Relaxed structures: P-3m1 Ta2C(0001) on P63/mmc Mg(0001)

1 cell of Ta2C(0001) on 1 of Mg(0001), with [2-1-10] along [11-20]; the film is strained by +1.3% and +1.3% in the plane and −0.7% along its normal. The learned potential PET-MAD placed the film on the substrate, for up to three pairs of terminations. DFT then relaxed up to 6 Å on each side of the interface, with the rest of the substrate held and the rest of the film rigid, and the same atoms of each slab alone.

The interface (3 C, 5 Mg and 6 Ta atoms), relaxed in r2SCAN+rVV10:
14
Lattice="3.1418 0 0 -1.5709 2.7208 0 0 0 38.4" pbc="T T F"
Mg 1.571 0.907 6.718
Mg 0.001 1.813 9.334
Mg 1.571 0.907 11.931
Mg 0.006 1.813 14.486
Mg 1.589 0.9 17.05
Ta 0.006 1.815 19.476
C -1.561 2.72 20.698
Ta 1.592 0.899 21.933
Ta -0.014 1.826 24.377
C 3.128 0.012 25.613
Ta 1.557 0.919 26.849
Ta -0.008 1.83 29.264
C -0.009 0.016 30.481
Ta 1.559 0.923 31.723

The slab of P63/mmc Mg(0001) alone (5 Mg atoms), relaxed in r2SCAN+rVV10:
5
Lattice="3.1418 0 0 -1.5709 2.7208 0 0 0 24" pbc="T T F"
Mg 1.571 0.907 6.787
Mg 0.001 1.813 9.403
Mg 1.571 0.907 12
Mg 0.002 1.814 14.592
Mg 1.562 0.908 17.213

The strained slab of P-3m1 Ta2C(0001) alone (3 C and 6 Ta atoms), relaxed in r2SCAN+rVV10:
9
Lattice="3.1418 0 0 -1.5709 2.7208 0 0 0 25.6" pbc="T T F"
Ta 0.032 1.803 6.679
C -1.531 2.705 7.882
Ta 1.619 0.886 9.116
Ta 0.016 1.812 11.564
C -1.555 2.719 12.8
Ta 1.587 0.905 14.037
Ta 0.022 1.816 16.451
C 0.021 0.002 17.669
Ta 1.588 0.909 18.91
